Relaxed point defects in SiC (P63mc)

Each is one defect in a periodic cell, named by the atoms that it adds and removes. Nearby atoms may have rearranged, and its site needn't be the most stable one. Unless it was free, the lattice is the bulk crystal's, which may come from another functional.

One interstitial Na atom (C72NaSi72, charge +1), loosely relaxed in r2SCAN:
145
Lattice="9.237 0 0 4.6185 7.9995 0 0 0 20.1367" pbc="T T T"
C 4.619 2.674 1.845
C 3.083 0.009 1.883
C 6.156 0.009 1.882
C 9.238 0.007 1.887
C 7.694 2.676 1.883
C 10.78 2.676 1.883
C 6.158 5.336 1.884
C 9.238 5.34 1.891
C 12.316 5.337 1.883
Si 3.095 1.795 2.467
Si 6.148 1.795 2.468
Si 9.24 1.791 2.495
Si 4.621 4.439 2.468
Si 7.701 4.454 2.508
Si 10.78 4.455 2.508
Si 6.164 7.119 2.496
Si 9.241 7.121 2.508
Si 12.318 7.12 2.497
C 3.137 1.821 4.359
C 6.112 1.822 4.359
C 9.244 1.802 4.396
C 4.627 4.395 4.359
C 7.7 4.456 4.406
C 10.789 4.456 4.405
C 6.174 7.119 4.397
C 9.247 7.129 4.405
C 12.319 7.122 4.399
Si 4.628 0.904 5.037
Si 1.672 0.977 4.954
Si 7.583 0.982 4.956
Si 3.087 3.572 5.038
Si 6.171 3.572 5.039
Si 9.248 3.581 5.039
Si 4.632 6.09 4.955
Si 7.717 6.235 5.038
Si 10.782 6.235 5.04
Na 0.01 0.015 5.97
C 1.601 0.935 6.949
C 4.631 0.911 6.93
C 3.095 3.572 6.931
C 6.168 3.572 6.931
C 9.25 3.592 6.935
C 7.726 6.232 6.935
C 10.776 6.233 6.936
C 7.66 0.941 6.951
C 4.635 6.178 6.952
Si 3.109 1.805 7.586
Si 6.146 1.805 7.587
Si 9.247 1.859 7.614
Si 4.628 4.435 7.588
Si 7.706 4.46 7.57
Si 10.789 4.46 7.569
Si 6.225 7.093 7.616
Si 9.248 7.129 7.569
Si 12.272 7.095 7.617
C 3.092 1.795 9.464
C 6.16 1.795 9.465
C 9.244 1.798 9.471
C 4.626 4.45 9.466
C 7.704 4.457 9.452
C 10.786 4.457 9.451
C 6.171 7.121 9.473
C 9.245 7.127 9.451
C 12.32 7.122 9.474
Si 3.091 0.015 10.096
Si 6.156 0.015 10.096
Si 9.242 0.012 10.091
Si 1.551 2.682 10.095
Si 4.623 2.677 10.106
Si 7.695 2.682 10.096
Si 3.083 5.336 10.096
Si 6.163 5.335 10.096
Si 9.242 5.345 10.084
C 3.082 0.008 11.973
C 6.157 0.009 11.973
C 9.238 0.008 11.968
C 4.619 2.674 11.98
C 7.697 2.676 11.972
C 10.779 2.676 11.972
C 6.159 5.339 11.972
C 9.238 5.341 11.965
C 12.317 5.339 11.973
Si 1.538 0.895 12.598
Si 4.616 0.894 12.603
Si 7.695 0.894 12.598
Si 3.077 3.56 12.604
Si 6.155 3.56 12.604
Si 9.235 3.561 12.597
Si 4.616 6.226 12.598
Si 7.696 6.226 12.597
Si 10.773 6.227 12.597
C 1.533 0.891 14.479
C 4.613 0.89 14.482
C 7.692 0.891 14.478
C 3.072 3.557 14.483
C 6.153 3.557 14.483
C 9.231 3.557 14.478
C 4.613 6.224 14.479
C 7.692 6.223 14.478
C 10.771 6.223 14.478
Si 3.07 1.776 15.109
Si 6.15 1.776 15.109
Si 9.228 1.777 15.108
Si 4.61 4.444 15.109
Si 7.69 4.444 15.108
Si 10.767 4.444 15.108
Si 6.149 7.11 15.108
Si 9.228 7.109 15.108
Si 12.307 7.11 15.108
C 3.066 1.774 16.999
C 6.146 1.774 16.999
C 9.225 1.774 17
C 4.606 4.441 16.999
C 7.686 4.441 16.998
C 10.763 4.441 16.998
C 6.146 7.107 16.999
C 9.225 7.106 16.997
C 12.303 7.107 17
Si 1.53 0.887 17.618
Si 4.609 0.885 17.614
Si 7.688 0.888 17.619
Si 3.068 3.555 17.614
Si 6.15 3.555 17.615
Si 9.228 3.555 17.618
Si 4.609 6.221 17.618
Si 7.689 6.22 17.618
Si 10.766 6.22 17.618
C 1.533 0.89 19.509
C 4.611 0.887 19.501
C 7.691 0.89 19.509
C 3.07 3.557 19.501
C 6.153 3.558 19.502
C 9.23 3.558 19.508
C 4.611 6.222 19.509
C 7.692 6.222 19.508
C 10.768 6.222 19.508
Si 3.075 0.002 20.123
Si 6.153 0.002 20.123
Si 9.233 0.003 20.128
Si 4.614 2.67 20.102
Si 7.694 2.672 20.123
Si 10.772 2.671 20.123
Si 6.156 5.337 20.124
Si 9.233 5.337 20.131
Si 12.31 5.337 20.124

One interstitial H atom (C32HSi32, net moment 1 μB), relaxed in r2SCAN with the lattice free:
65
Lattice="-3.0814 -5.3371 0 -6.1627 0 0 -0.0001 -0.0001 -20.1654" pbc="T T T"
Si -9.242 -5.336 -20.163
C -9.242 -5.336 -18.274
C -6.161 -5.334 -18.277
C -7.7 -2.669 -18.277
C -4.622 -2.669 -18.277
Si -3.08 -3.554 -17.652
Si -4.618 -0.89 -17.652
Si -1.542 -0.89 -17.652
Si -6.161 -3.557 -17.639
C -3.08 -3.539 -15.77
C -4.605 -0.897 -15.77
C -1.554 -0.897 -15.77
C -6.161 -3.557 -15.748
Si -7.712 -4.452 -15.12
Si -4.61 -4.453 -15.12
Si -6.161 -1.766 -15.12
Si -3.08 -1.778 -15.124
H -9.242 -5.335 -14.396
C -7.697 -4.444 -13.205
C -4.625 -4.444 -13.205
C -6.161 -1.783 -13.205
C -3.08 -1.778 -13.219
Si -6.161 -3.557 -12.58
Si -3.08 -3.551 -12.58
Si -4.616 -0.891 -12.58
Si -1.543 -0.891 -12.58
C -6.161 -3.557 -10.69
C -3.079 -3.555 -10.693
C -4.619 -0.889 -10.693
C -1.54 -0.889 -10.693
Si -9.242 -5.336 -10.068
Si -6.161 -5.336 -10.064
Si -4.62 -2.667 -10.064
Si -1.539 -2.667 -10.064
C -9.242 -5.336 -8.179
C -6.161 -5.336 -8.177
C -7.702 -2.667 -8.177
C -4.62 -2.667 -8.177
Si -7.702 -4.446 -7.55
Si -4.62 -4.446 -7.55
Si -6.161 -1.778 -7.55
Si -3.079 -1.778 -7.55
C -7.702 -4.446 -5.664
C -4.62 -4.446 -5.664
C -6.161 -1.778 -5.664
C -3.08 -1.778 -5.663
Si -6.161 -3.557 -5.031
Si -3.08 -3.557 -5.031
Si -4.62 -0.888 -5.031
Si -1.539 -0.888 -5.031
C -6.161 -3.557 -3.139
C -3.08 -3.557 -3.138
C -4.62 -0.888 -3.138
C -1.539 -0.888 -3.138
Si -7.702 -4.447 -2.513
Si -4.62 -4.447 -2.513
Si -6.161 -1.778 -2.513
Si -3.08 -1.778 -2.512
C -7.702 -4.447 -0.626
C -4.62 -4.447 -0.626
C -6.161 -1.778 -0.626
C -3.08 -1.778 -0.624
Si -6.161 -5.335 0.002
Si -7.7 -2.668 0.002
Si -4.621 -2.668 0.002
